Trigonal Nb2AgTe4 from first principles

The starting structure is a guess, made by putting other elements into another crystal's structure, and relaxing or resizing it with learned potentials.

How was it computed?
We optimised the atoms and lattice with plane-wave r2SCAN+rVV10 in VASP, keeping the symmetry. We then ran the hybrid HSE06 (VASP) on the result. For comparison we relaxed it with rev-vdW-DF2 (VASP) and vdW-DF3-opt2 (Quantum ESPRESSO).

Computing times, on virtual CPUs of a shared Intel Xeon server
Method | k-points | One run
r2SCAN+rVV10 (VASP) | 12×12×3 | not given
rev-vdW-DF2 (VASP) | 12×12×3 | not given
vdW-DF3-opt2 (Quantum ESPRESSO) | 12×12×3 | 3.9 min on 8 CPUs
LAK (VASP) | 12×12×3 | not given
HSE06 (VASP) | 10×10×2 | not given
PBEsol+DMFT (w2dynamics) | 10×10×2 | not given
One run is the wall time to compute the 7-atom cell from scratch, at fixed geometry with those k-points, plus any analysis of its bands, orbitals and charges, which differs between methods. HSE06 (VASP) takes its exact exchange from every second k-point along each axis. DMFT's k-points and times are for primitive cells, which can have fewer atoms, and one run covers its bands and all the iterations of its loop.

HSE06 tends to make a metal's bands too wide and its moments too large, so a GGA is often nearer to measurement. vdW-DF3-opt2 is a nonlocal van der Waals functional of the third generation, whose exchange and kernel were fitted together to molecular dimers. The density of states is a broadened average over interpolated bands, and can be 20% or more from the value at the Fermi level itself.

What does the calculation predict?
Property | r2SCAN+rVV10 | HSE06 | rev-vdW-DF2 | vdW-DF3-opt2
Formation energy (eV/atom) | −0.407 | n/a | −0.321 | −0.307
Volume per atom (Å³) | 26.04 | n/a | 25.76 | 25.87
Density of states at E_F (states/eV per atom) | 0.60 | 0.42 | 0.65 | 0.64

It has no band gap in r2SCAN+rVV10, and the states at the Fermi level are mainly Nb d. It has none in HSE06 either. Dynamical mean-field theory (PBEsol+DMFT in w2dynamics; U = 3 eV and J = 0.48 eV on Nb d; a static U of 2 eV on Te p) describes the paramagnet at 600 K. Such results depend on U and J, and some true Mott insulators stay metals. The paramagnet is a Fermi liquid. It has a mass enhancement of 1.2 and no large unscreened d moment.

Where are the atoms?
{"space_group": "P3m1 (No. 156)", "abc_angstrom": [3.74, 3.74, 15.048], "angles": [90, 90, 120], "sites": [["Nb", "1a", 0, 0, 0.248], ["Nb", "1b", 0.3333, 0.6667, 0.7075], ["Ag", "1a", 0, 0, 0.0024], ["Te", "1a", 0, 0, 0.5888], ["Te", "1a", 0, 0, 0.8251], ["Te", "1b", 0.3333, 0.6667, 0.1292], ["Te", "1b", 0.3333, 0.6667, 0.3667]]}